Relaxed structures: amorphous SiO2/HfO2 with an oxide layer of 75% Pa and 25% Li

Each slab has the added oxide between SiO2 below and HfO2 above. Learned potentials melted, quenched and relaxed it. DFT then relaxed only its middle, for up to 12 steps.

A slab (Hf24Li2O112Pa6Si24), relaxed in r2SCAN:
168
Lattice="10.5 0 0 0 10.5 0 0 0 29" pbc="T T F"
O 5.003 0.852 5.245
O 7.592 0.254 5.254
O 8.409 8.034 5.259
O 2.281 0.068 5.531
O 10.147 10.115 5.48
O 7.334 5.437 5.631
O 4.732 4.597 5.694
O 6.743 2.852 5.8
Si 8.635 9.6 5.782
Si 6.46 1.243 5.914
Si 3.574 0.929 6.043
O 3.147 2.494 5.997
O 2.041 4.934 5.968
O 9.927 5.965 6.064
Si 8.407 6.592 6.09
Si 6.264 4.363 6.25
Si 3.355 4.049 6.383
Si 0.918 10.482 6.429
Si 0.693 5.272 6.835
O 0.814 1.424 7.151
O 8.428 9.501 7.391
O 3.861 0.274 7.518
O 6.341 0.931 7.507
O 0.218 3.897 7.5
O 7.872 6.981 7.582
O 0.94 9.397 7.633
O 5.873 8.886 7.698
O 6.105 4.55 7.881
O 3.555 4.084 8.008
O 1.153 6.205 8.063
Si 7.405 8.448 8.086
Si 0.314 2.493 8.241
Si 5.293 10.36 8.159
O 9.287 2.164 8.634
Si 4.897 4.13 8.922
Si 0.702 9.193 9.209
O 1.261 2.101 9.552
Si 1.208 6.324 9.643
O 7.6 8.713 9.677
O 9.905 9.977 9.705
O 5.152 10.443 9.749
O 4.914 5.494 9.892
O 0.433 7.733 9.861
O 1.958 9.944 9.91
Si 8.601 2.228 10.104
O 4.846 3.001 10.06
O 7.266 3.119 10.136
O 0.627 4.91 10.132
O 2.652 6.628 10.25
Si 8.541 9.73 10.538
O 8.067 0.781 10.604
Si 1.732 0.914 10.595
Si 3.941 6.087 11.042
O 3.24 1.258 11.13
O 9.565 3.019 11.129
Si 4.65 0.426 11.206
Si 6.065 2.924 11.195
Si 0.152 4.19 11.509
O 5.732 1.457 11.846
O 0.818 0.633 11.887
Li 3.054 3.018 11.911
O 3.522 4.865 12.026
O 4.426 7.241 12.049
O 8.651 9.091 12.012
O 4.586 9.738 12.239
O 1.258 3.301 12.262
O 10.236 5.48 12.393
O 6.2 3.791 12.516
Li 1.075 9.241 12.498
Si 4.05 8.462 13.098
O 8.835 0.697 13.524
O 2.517 8.692 13.511
Si 8.854 9.565 13.583
Pa 0.125 1.82 13.692
Si 3.457 4.804 13.68
O 9.433 3.44 13.841
O 3.622 3.162 13.861
O 10.367 9.162 14.005
O 2.133 5.497 14.218
O 4.844 5.363 14.338
O 8.33 6.351 14.267
O 5.124 8.356 14.349
Pa 10.428 5.339 14.507
Pa 5.962 2.859 14.573
O 7.666 9.075 14.579
O 4.526 0.877 14.871
O 1.62 0.539 15.027
O 1.253 3.088 15.001
Pa 6.601 6.396 15.182
O 7.001 1.27 15.34
Hf 5.976 10.045 15.316
O 7.011 4.365 15.523
Hf 1.349 8.998 15.529
Hf 2.872 2.043 15.552
O 2.879 7.659 15.789
O 0.078 7.379 16.023
O 4.628 3.215 16.248
O 9.688 4.605 16.173
O 7.523 6.782 17.144
O 5.458 9.274 17.07
O 10.393 9.768 17.079
O 5.158 5.958 17.272
O 2.4 9.475 17.332
O 2.605 2.607 17.492
Pa 3.827 7.773 17.51
Hf 9.27 7.921 17.538
O 10.42 2.301 17.557
O 2.511 5.806 17.604
O 7.936 9.574 17.606
O 7.849 2.372 17.718
Hf 3.873 4.274 17.823
Hf 9.215 3.917 17.947
Hf 9.192 0.714 17.974
O 9.683 5.965 18.223
O 5.479 0.756 18.933
O 5.402 4.08 19.048
Hf 6.647 6.143 18.989
Hf 6.507 9.531 19.035
Hf 1.397 2.335 19.108
Pa 1.035 6.001 19.134
O 0.092 8.053 19.091
Hf 1.408 9.628 19.088
Hf 6.505 2.374 19.207
O 5.349 7.759 19.199
O 0.089 0.647 19.413
O 0.156 4.007 19.394
O 7.876 4.38 19.507
O 7.896 7.7 19.545
O 2.618 7.788 19.51
O 2.621 0.731 19.625
O 7.937 0.683 19.641
O 2.696 4.165 19.585
O 1.535 2.483 21.234
O 6.784 2.487 21.245
O 1.532 5.987 21.238
O 1.531 9.478 21.234
O 6.778 9.482 21.247
O 6.779 5.989 21.251
O 4.064 2.482 21.435
O 9.311 2.484 21.439
O 4.062 5.983 21.432
O 9.308 5.984 21.439
O 4.06 9.48 21.44
O 9.307 9.48 21.443
Hf 2.95 0.731 21.717
Hf 8.199 0.732 21.729
Hf 2.948 4.232 21.717
Hf 8.196 4.233 21.732
Hf 2.945 7.731 21.72
Hf 8.192 7.732 21.733
Hf 0.288 2.48 22.822
Hf 5.533 2.481 22.829
Hf 0.283 5.981 22.825
Hf 5.528 5.981 22.832
Hf 0.287 9.478 22.824
Hf 5.532 9.48 22.832
O 1.581 0.729 23.188
O 6.829 0.734 23.2
O 1.582 4.228 23.191
O 4.385 4.234 23.248
O 6.828 4.229 23.206
O 1.582 7.734 23.198
O 6.828 7.736 23.212
O 4.386 0.733 23.251
O 9.642 0.732 23.251
O 9.641 4.234 23.253
O 4.385 7.728 23.251
O 9.639 7.729 23.256

A slab (Hf24Li2O112Pa6Si24), relaxed in r2SCAN:
168
Lattice="10.5 0 0 0 10.5 0 0 0 29" pbc="T T F"
O 1.678 7.81 5.138
O 2.26 10.498 5.371
O 1.025 2.388 5.58
O 1.518 5.007 5.636
O 9.948 6.637 5.603
O 4.038 8.484 5.79
O 7.526 5.428 5.909
Si 1.042 6.544 5.919
Si 2.509 8.99 5.896
Si 2.102 1.363 6.246
O 3.497 2.172 6.236
O 5.747 3.474 6.31
O 9.637 4.157 6.329
O 5.216 6.1 6.27
O 5.687 0.768 6.396
Si 0.705 3.779 6.355
Si 9.001 5.64 6.457
Si 6.244 4.941 6.756
Si 4.938 7.596 6.798
Si 4.978 2.168 6.85
O 6.199 8.6 7.07
O 2.074 9.091 7.448
O 1.365 6.654 7.518
Si 6.011 10.142 7.537
O 1.629 1.094 7.794
O 8.922 6.267 7.949
O 0.963 3.523 7.957
O 7.383 0.137 8.205
O 4.189 7.248 8.166
O 9.574 1.588 8.254
O 6.573 4.87 8.363
Si 1.471 7.997 8.444
O 4.911 2.234 8.493
Si 0.591 2.062 8.598
O 4.709 10.22 8.563
O 10.448 8.305 8.871
Si 8.236 1.189 9.073
Si 9.549 7 9.212
O 7.507 2.601 9.423
Si 4.53 1.023 9.54
Si 6.984 4.089 9.738
Si 3.851 7.087 9.738
O 2.324 7.735 9.806
O 0.095 5.996 9.984
O 3.057 1.085 10.191
O 0.513 2.074 10.221
O 8.373 7.422 10.23
O 8.878 0.446 10.373
O 3.511 5.576 10.369
O 5.681 4.102 10.659
O 8.047 4.91 10.664
O 4.856 7.765 10.749
O 5.566 0.929 10.79
Si 10.227 0.929 11.162
O 0.997 10.336 11.28
Si 8.183 6.339 11.432
Si 4.435 4.67 11.457
Si 2.413 0.592 11.623
Pa 1.207 6.249 11.742
O 3.648 3.373 11.921
Si 5.298 0.349 12.296
O 3.695 10.306 12.313
O 9.527 6.447 12.398
O 7.075 6.804 12.496
O 9.747 1.415 12.595
O 1.432 4.4 12.644
O 2.54 7.339 12.593
O 6.067 9.46 12.586
O 1.992 1.735 12.692
O 4.674 5.577 12.776
Pa 4.915 7.748 12.954
Si 2.504 3.227 13.088
O 8.956 9.365 13.386
O 5.629 1.374 13.468
Pa 8.558 7.675 14.228
O 1.3 10.023 14.166
Pa 10.042 0.71 14.63
O 3.008 3.361 14.586
O 3.935 8.524 14.632
Li 4.442 4.671 14.878
O 6.376 7.781 14.899
O 10.476 2.519 14.969
O 6.155 3.785 15.069
O 10.306 6.751 15.15
Pa 6.19 1.97 15.517
Pa 2.761 9.905 15.636
Li 1.652 2.817 15.816
O 9.424 8.977 15.845
O 8.102 1.008 16.11
O 4.61 0.678 16.258
O 4.927 5.967 16.276
O 7.803 6.306 16.278
Si 6.254 6.88 16.254
Si 0.024 7.873 16.31
O 1.324 0.775 16.375
O 1.534 8.329 16.404
O 6.281 2.208 17.818
O 10.141 7.276 17.807
O 6.131 7.554 17.753
O 10.017 2.022 18.096
O 2.892 4.694 18.143
O 3.035 9.916 18.065
Hf 8.277 0.795 18.23
O 2.944 1.956 18.176
O 10.03 4.796 18.186
O 2.939 7.165 18.223
O 9.95 10.029 18.203
O 6.494 10.168 18.225
O 6.515 4.944 18.29
Hf 8.317 5.901 18.289
Hf 4.688 0.802 18.412
Hf 4.608 6.004 18.4
Hf 1.182 0.841 18.465
Hf 1.29 5.98 18.573
O 8.204 7.479 19.525
Hf 6.445 3.416 19.625
Hf 6.451 8.694 19.59
O 8.123 2.216 19.71
Hf 2.98 3.329 19.674
Hf 9.935 3.341 19.656
Hf 2.988 8.601 19.653
Hf 9.941 8.677 19.658
O 4.775 2.22 19.898
O 1.13 7.466 19.92
O 4.791 7.469 19.873
O 1.193 2.254 19.962
O 4.665 4.735 20.079
O 8.273 4.73 20.094
O 1.235 4.753 20.143
O 1.255 9.986 20.07
O 4.681 9.99 20.071
O 8.235 9.971 20.096
O 2.966 3.594 21.775
O 6.469 3.594 21.776
O 9.969 3.595 21.778
O 2.968 8.844 21.764
O 6.465 8.846 21.764
O 9.969 8.849 21.762
O 2.967 0.87 21.958
O 6.467 0.87 21.962
O 9.967 0.875 21.96
O 2.968 6.118 21.969
O 6.469 6.118 21.968
O 9.968 6.121 21.958
Hf 1.217 10.255 22.246
Hf 4.716 10.254 22.244
Hf 8.218 10.257 22.245
Hf 1.217 5.003 22.259
Hf 4.718 5.004 22.26
Hf 8.219 5.003 22.26
Hf 9.969 7.591 23.345
Hf 2.968 2.336 23.354
Hf 6.468 2.336 23.356
Hf 9.968 2.337 23.358
Hf 2.968 7.592 23.351
Hf 6.469 7.593 23.35
O 1.219 3.629 23.731
O 4.716 3.629 23.729
O 8.217 3.629 23.732
O 1.216 8.882 23.716
O 4.716 8.883 23.718
O 8.214 8.882 23.714
O 1.218 1.187 23.777
O 4.716 1.187 23.774
O 8.217 1.187 23.778
O 1.213 6.442 23.78
O 4.718 6.442 23.783
O 8.222 6.443 23.78

A slab (Hf24Li2O112Pa6Si24), relaxed in r2SCAN:
168
Lattice="10.5 0 0 0 10.5 0 0 0 29" pbc="T T F"
O 0.426 2.668 5.196
O 3.056 2.138 5.318
O 5.72 2.302 5.261
O 8.345 2.953 5.348
O 6.562 4.777 5.826
Si 6.883 3.196 5.956
Si 4.426 1.811 6.109
Si 9.728 3.36 6.056
Si 1.737 2.535 6.151
O 10.031 4.957 6.181
O 4.343 6.039 6.151
O 3.531 8.483 6.229
O 1.696 6.511 6.33
O 4.562 0.267 6.485
Si 3.181 6.99 6.731
O 1.871 3.975 6.92
Si 5.746 5.693 6.875
Si 0.891 5.282 7.021
O 1.403 1.349 7.228
O 6.633 6.939 7.363
Si 4.098 9.515 7.352
O 4.299 2.592 7.532
O 6.863 2.815 7.551
O 9.836 2.84 7.611
O 9.449 0.381 8.085
Si 0.095 1.511 8.183
O 5.412 4.876 8.236
O 5.341 8.984 8.241
Si 5.512 3.273 8.351
O 3.284 7.019 8.365
O 7.892 8.933 8.413
O 2.936 9.624 8.503
O 0.522 5.616 8.56
Si 6.588 8.017 8.567
Si 2.721 8.221 9.311
Si 8.69 10.073 9.265
O 0.768 1.485 9.643
O 1.151 8.026 9.668
O 5.34 2.97 9.925
O 6.32 7.33 9.972
O 7.611 0.496 10.101
Si 0.121 5.301 10.104
O 10.357 3.709 10.333
O 9.151 6.021 10.321
O 9.807 9.626 10.363
O 3.616 8.167 10.639
Si 0.825 2.54 10.841
Si 0.457 8.66 11.001
O 2.309 3.049 11.265
Si 5.754 3.561 11.375
O 6.154 5.119 11.386
O 1.095 5.675 11.36
Si 6.163 6.761 11.45
Si 7.281 0.961 11.627
O 6.952 2.563 11.808
Si 8.959 6.582 11.831
O 1.736 9.021 11.943
O 10.056 7.755 12.005
O 0.387 1.774 12.17
O 7.526 7.182 12.206
Si 3.337 8.096 12.239
O 6.006 0.204 12.292
O 4.958 7.259 12.367
O 8.572 0.619 12.515
O 4.488 3.589 12.463
Si 3.036 2.823 12.696
O 9.38 5.464 12.912
O 3.313 1.31 13.099
Li 4.473 5.531 13.148
Li 2.013 10.414 13.133
O 2.798 6.795 13.169
Si 9.881 1.172 13.263
O 3.69 9.173 13.47
Pa 0.818 5.801 13.654
O 0.186 10.422 13.9
O 2.123 3.465 13.975
Pa 5.081 0.361 14.195
O 9.54 2.298 14.337
O 0.62 7.651 14.359
O 6.808 3.346 14.882
O 7.116 0.485 14.959
O 4.988 5.806 14.998
O 5.72 8.725 15.115
O 4.07 2.923 15.434
Pa 3.808 7.594 15.375
O 9.852 5.415 15.451
Hf 0.236 9.232 15.465
Si 2.458 2.774 15.568
Hf 8.123 2.17 15.694
O 2.245 6.088 15.699
O 9.065 8.062 15.74
O 1.99 1.25 15.84
O 2.247 9.119 15.939
Hf 7.461 9.18 16.044
O 4.697 0.456 16.148
Hf 5.499 4.23 16.056
O 9.202 0.167 16.287
O 1.764 3.64 16.763
Pa 8.88 6.086 17.013
O 9.234 3.147 17.236
O 6.67 2.047 17.329
O 7.081 4.776 17.343
O 7.14 7.539 17.281
O 3.903 6.983 17.404
Hf 2.306 0.072 17.526
Hf 2.457 5.505 17.612
O 4.165 4.325 17.717
O 0.418 9.265 17.68
O 3.998 9.468 17.915
O 7.321 9.981 17.937
O 0.363 5.431 17.98
Hf 5.407 0.511 18.18
Hf 9.436 0.283 18.301
O 0.733 1.284 18.36
O 3.51 1.501 18.358
Pa 0.228 3.36 18.75
O 9.125 7.21 18.92
Pa 7.291 3.28 19.106
O 2.145 6.941 19.214
Hf 3.958 8.062 19.324
Hf 7.228 8.238 19.263
O 8.886 1.833 19.41
Hf 4.006 3.17 19.364
Hf 0.509 8.112 19.405
O 5.652 1.882 19.634
O 2.18 4.141 19.592
O 5.668 7.12 19.561
O 9.056 4.448 19.719
O 2.048 9.522 19.727
O 9.226 9.527 19.811
O 5.627 9.648 19.792
O 5.613 4.383 19.859
O 0.367 3.185 21.443
O 3.869 3.185 21.439
O 7.377 3.183 21.443
O 0.366 8.437 21.432
O 3.868 8.437 21.433
O 7.372 8.432 21.435
O 0.366 0.464 21.626
O 3.871 0.463 21.629
O 7.37 0.46 21.624
O 0.365 5.711 21.634
O 3.866 5.71 21.636
O 7.369 5.709 21.635
Hf 2.114 4.596 21.925
Hf 5.617 4.598 21.927
Hf 9.117 4.592 21.93
Hf 2.116 9.849 21.913
Hf 5.619 9.846 21.916
Hf 9.118 9.843 21.912
Hf 0.366 1.928 23.022
Hf 3.869 1.932 23.021
Hf 7.37 1.925 23.022
Hf 0.365 7.184 23.018
Hf 3.865 7.185 23.019
Hf 7.368 7.182 23.021
O 2.117 0.782 23.441
O 5.622 0.781 23.445
O 9.116 0.777 23.442
O 2.119 3.223 23.396
O 5.617 3.224 23.396
O 9.118 3.22 23.404
O 2.114 6.035 23.449
O 5.617 6.037 23.448
O 2.114 8.476 23.385
O 5.613 8.478 23.391
O 9.117 8.475 23.391
O 9.115 6.033 23.452

A slab (Hf24Li2O112Pa6Si24), relaxed in r2SCAN:
168
Lattice="10.5 0 0 0 10.5 0 0 0 29" pbc="T T F"
O 8.34 2.939 5.033
O 9.342 5.638 5.272
O 2.795 9.296 5.463
O 4.373 0.968 5.621
O 0.444 3.66 5.631
O 0.24 7.899 5.596
Si 9.357 4.074 5.719
O 2.63 5.498 5.737
O 7.881 7.636 5.993
O 5.598 9.187 6.043
Si 9.432 7.019 6.14
O 2.979 3.093 6.238
O 5.832 3.13 6.161
Si 4.148 9.952 6.168
O 5.072 6.774 6.33
Si 1.552 8.604 6.336
Si 7.42 2.819 6.441
Si 1.805 4.212 6.363
Si 4.413 2.364 6.469
Si 6.339 7.835 6.607
Si 3.541 6.37 6.785
O 8.438 3.956 7.117
O 2.469 7.542 7.2
O 0.802 9.751 7.199
O 7.462 1.465 7.374
O 9.897 6.681 7.68
O 1.189 4.68 7.819
O 3.784 10.035 7.761
O 4.423 2.023 8.057
O 3.766 5.393 8.06
O 6.7 7.83 8.185
Si 0.62 0.262 8.438
O 9.77 1.144 8.425
O 1.883 1.278 8.439
Si 3.447 0.871 8.622
Si 0.252 5.694 8.68
Si 8.202 1.289 8.829
O 7.996 2.685 9.574
Si 4.191 5.337 9.639
O 9.725 4.978 9.749
O 5.739 5.795 9.651
O 1.113 6.612 9.66
Si 6.518 7.215 9.691
O 7.743 0.075 9.786
O 0.786 9.887 9.774
O 3.843 1.061 10.186
O 4.014 3.825 10.205
O 7.933 6.806 10.379
O 3.431 6.418 10.59
O 5.705 8.31 10.568
Si 4.381 2.421 10.951
Si 8.794 5.551 10.96
Si 7.521 2.766 11.097
Si 1.899 6.711 11.07
O 5.986 2.369 11.193
Si 0.581 9.521 11.324
Si 8.123 10.43 11.381
O 7.835 4.285 11.528
O 9.444 9.513 11.502
O 1.459 8.191 11.604
O 8.399 1.538 11.872
Si 5.531 8.999 12.04
O 1.599 5.64 12.247
O 6.856 9.934 12.197
O 1.095 0.178 12.348
O 4.176 9.831 12.323
O 3.749 2.3 12.413
O 9.46 5.943 12.367
O 5.675 7.84 13.156
Li 8.199 4.767 13.401
Pa 3.002 0.709 13.562
O 9.782 3.526 13.821
Pa 10.115 1.465 13.902
O 1.59 2.219 13.901
Pa 0.437 5.508 14.034
O 9.136 10.161 14.089
O 5.423 5.534 14.185
O 0.417 7.622 14.282
O 3.311 7.126 14.391
Si 4.942 7.088 14.36
O 7.326 3.705 14.633
O 4.465 0.279 14.974
Si 5.915 4.312 15.123
O 0.878 0.154 15.246
O 4.903 3.072 15.253
O 9.348 5.584 15.268
Pa 9.998 8.923 15.597
O 5.194 7.729 15.854
O 9.286 1.688 16.027
Hf 8.695 3.713 16.181
O 1.67 5.802 16.245
O 8.06 8.57 16.18
O 2.841 1.75 16.425
Hf 2.981 7.252 16.366
O 0.317 3.63 16.457
O 6.285 4.948 16.569
O 6.743 0.365 16.661
Pa 4.947 1.468 16.669
O 1.612 8.549 16.87
Pa 1.015 1.755 17.343
Hf 6.444 8.746 17.334
O 7.535 2.755 17.668
O 10.136 10.13 17.747
O 9.001 4.764 17.937
Hf 0.546 5.174 17.868
O 9.869 7.08 17.903
O 4.616 9.982 17.871
Hf 8.304 0.793 17.997
O 4.126 6.595 17.986
O 4.713 3.303 18.196
Hf 5.677 5.22 18.416
O 6.859 7.008 18.43
O 9.998 2.157 18.705
O 1.785 3.733 18.657
Hf 0.535 8.507 18.733
O 7.48 9.612 18.781
O 1.567 6.572 18.993
O 2.39 1.208 19.052
Hf 8.591 6.561 19.492
Hf 8.44 3.384 19.563
Hf 3.393 3.063 19.657
O 2.225 8.845 19.747
Hf 3.714 10.222 19.667
O 7.857 1.492 19.847
O 7.104 4.889 19.803
Hf 3.298 6.965 19.814
O 4.257 5.033 20.117
O 9.826 4.986 20.175
O 9.722 8.22 20.201
O 4.68 8.442 20.225
O 4.623 1.448 20.25
Li 7.308 10.342 20.477
O 3.353 3.204 21.843
O 8.604 3.203 21.834
O 3.354 6.702 21.845
O 8.605 6.703 21.833
O 3.353 10.205 21.844
O 8.603 10.204 21.834
O 0.631 3.2 22.034
O 5.878 3.199 22.039
O 0.632 6.7 22.032
O 5.879 6.698 22.037
O 0.63 10.199 22.035
O 5.878 10.199 22.039
Hf 4.765 1.449 22.331
Hf 10.018 1.449 22.319
Hf 4.765 4.948 22.33
Hf 10.017 4.95 22.318
Hf 4.767 8.449 22.329
Hf 10.018 8.449 22.318
Hf 2.1 3.199 23.426
Hf 7.355 3.198 23.421
Hf 2.1 6.699 23.426
Hf 7.354 6.698 23.42
Hf 2.101 10.198 23.427
Hf 7.354 10.198 23.421
O 0.954 1.449 23.847
O 3.395 1.452 23.803
O 8.648 1.452 23.791
O 3.395 4.949 23.802
O 0.953 4.95 23.848
O 8.647 4.951 23.789
O 0.953 8.448 23.848
O 3.395 8.451 23.8
O 8.647 8.45 23.788
O 6.208 1.448 23.852
O 6.207 4.949 23.851
O 6.207 8.448 23.852

A slab (Hf24Li2O112Pa6Si24), relaxed in r2SCAN:
168
Lattice="10.5 0 0 0 10.5 0 0 0 29" pbc="T T F"
O 6.88 1.986 5.168
O 9.453 3.037 5.157
O 0.9 5.006 5.261
O 8.8 5.603 5.382
O 7.811 8.13 5.403
O 8.746 0.333 5.541
O 3.539 5.602 5.559
Si 8.409 1.913 5.744
O 6.226 5.941 5.661
O 4.389 0.881 5.82
Si 9.922 4.499 5.777
O 1.839 7.519 5.772
O 4.967 3.49 5.867
Si 2.026 5.938 6.025
Si 7.684 6.596 6.004
Si 5.539 1.998 6.091
O 10.185 8.838 6.09
O 2.057 10.131 6.072
Si 4.941 5.082 6.177
Si 8.664 9.329 6.151
Si 1.22 8.806 6.514
Si 3.386 0.126 6.862
O 8.416 2.32 7.315
O 10.035 4.465 7.406
O 3.985 9.291 7.547
O 5.978 1.661 7.636
O 1.813 5.718 7.626
O 7.998 6.759 7.619
O 8.048 9.364 7.671
O 4.933 5.23 7.781
O 3.024 1.074 8.105
O 1.264 8.725 8.136
O 1.68 3.224 8.204
Si 0.859 4.606 8.32
O 5.887 7.891 8.33
Si 7.259 2.281 8.43
Si 7.469 8.053 8.471
Li 8.434 5.052 8.725
Si 4.512 8.521 8.849
O 6.835 3.801 8.885
Si 2.813 2.37 9.014
Si 5.277 4.455 9.165
O 3.188 7.589 9.207
O 4.148 3.27 9.319
O 7.688 1.321 9.597
Si 1.775 8.403 9.686
O 0.211 4.686 9.819
O 8.124 8.169 9.921
O 4.814 9.429 10.159
O 2.156 1.734 10.326
O 5.487 5.499 10.316
O 0.233 8.423 10.265
Si 9.284 8.81 10.916
Si 8.249 1.393 11.13
O 9.312 2.679 11.092
O 2.483 8.832 11.146
O 8.999 10.398 11.245
Si 10.34 3.939 11.306
Si 4.138 8.782 11.522
O 4.827 7.344 11.701
Si 2.072 1.995 11.926
O 7.368 6.181 11.888
O 1.151 3.356 12.034
Si 5.742 5.98 12.005
O 6.987 1.731 12.064
O 9.744 5.192 12.124
O 9.23 7.913 12.248
O 3.574 2.362 12.401
O 5.458 4.383 12.444
O 1.571 0.723 12.747
Si 8.773 6.391 12.664
O 4.167 9.734 12.815
Pa 5.381 2.631 13.43
O 5.705 6.371 13.796
O 3.283 7.511 13.941
Pa 2.32 9.55 14.028
O 8.729 6.423 14.273
O 0.848 7.563 14.497
O 6.574 0.632 14.594
O 7.151 3.142 14.611
Li 7.167 7.456 14.641
O 4.091 4.069 14.894
O 3.747 0.83 15.001
O 0.625 10.076 14.975
O 0.782 4.438 15.164
Pa 4.327 6.512 15.299
Si 7.326 1.794 15.469
Pa 0.001 6.415 15.759
O 5.84 8.308 15.753
Pa 2.329 3.415 16.083
Pa 5.125 10.238 16.133
O 8.718 1.476 16.217
O 3.218 8.884 16.178
O 2.642 5.729 16.367
O 1.124 1.828 16.48
Hf 10.333 0.212 16.638
O 6.278 1.821 16.733
O 9.271 8.859 16.833
O 9.097 5.708 17.034
O 3.848 3.825 18.029
O 1.264 4.185 18.02
O 1.209 10.073 18.041
O 4.09 10.469 18.049
O 4.187 7.097 18.07
O 6.678 10.321 18.136
O 1.429 7.17 18.191
Hf 7.67 1.845 18.329
O 6.641 3.708 18.341
Hf 2.886 8.816 18.291
O 7.102 7.07 18.366
Hf 8.064 8.862 18.436
Hf 2.868 5.509 18.529
O 9.251 0.462 18.62
Hf 8.021 5.15 18.654
O 9.102 3.243 18.796
Hf 5.143 3.584 19.728
Hf 0.326 3.708 19.69
Hf 5.296 0.087 19.803
O 9.597 5.533 19.841
Hf 5.517 7.131 19.782
O 9.557 8.655 19.765
Hf 0.326 10.469 19.807
Hf 0.331 7.118 19.872
O 4.236 8.802 19.926
O 4.327 1.821 20.02
O 4.272 5.43 20.034
O 1.051 1.844 20.138
O 6.89 1.679 20.154
O 1.618 5.386 20.263
O 6.801 5.402 20.304
O 1.609 8.854 20.26
O 6.791 8.86 20.272
O 0.389 0.1 21.914
O 5.641 0.102 21.918
O 0.388 3.595 21.91
O 5.639 3.599 21.918
O 0.387 7.098 21.91
O 5.639 7.1 21.917
O 2.92 0.098 22.108
O 8.17 0.104 22.112
O 2.919 3.601 22.105
O 8.168 3.602 22.111
O 2.919 7.099 22.11
O 8.168 7.103 22.117
Hf 1.805 1.849 22.391
Hf 7.054 1.852 22.401
Hf 1.806 5.348 22.392
Hf 7.056 5.352 22.402
Hf 1.806 8.849 22.393
Hf 7.057 8.853 22.4
Hf 4.392 0.099 23.5
Hf 9.644 0.102 23.5
Hf 4.39 3.599 23.501
Hf 9.644 3.599 23.498
Hf 4.393 7.098 23.502
Hf 9.646 7.1 23.501
O 5.69 1.849 23.877
O 0.442 1.85 23.87
O 3.247 1.852 23.917
O 8.499 1.853 23.925
O 0.442 5.347 23.867
O 3.247 5.349 23.922
O 5.691 5.351 23.876
O 8.501 5.35 23.928
O 0.442 8.845 23.869
O 5.69 8.849 23.873
O 3.248 8.85 23.923
O 8.5 8.856 23.927
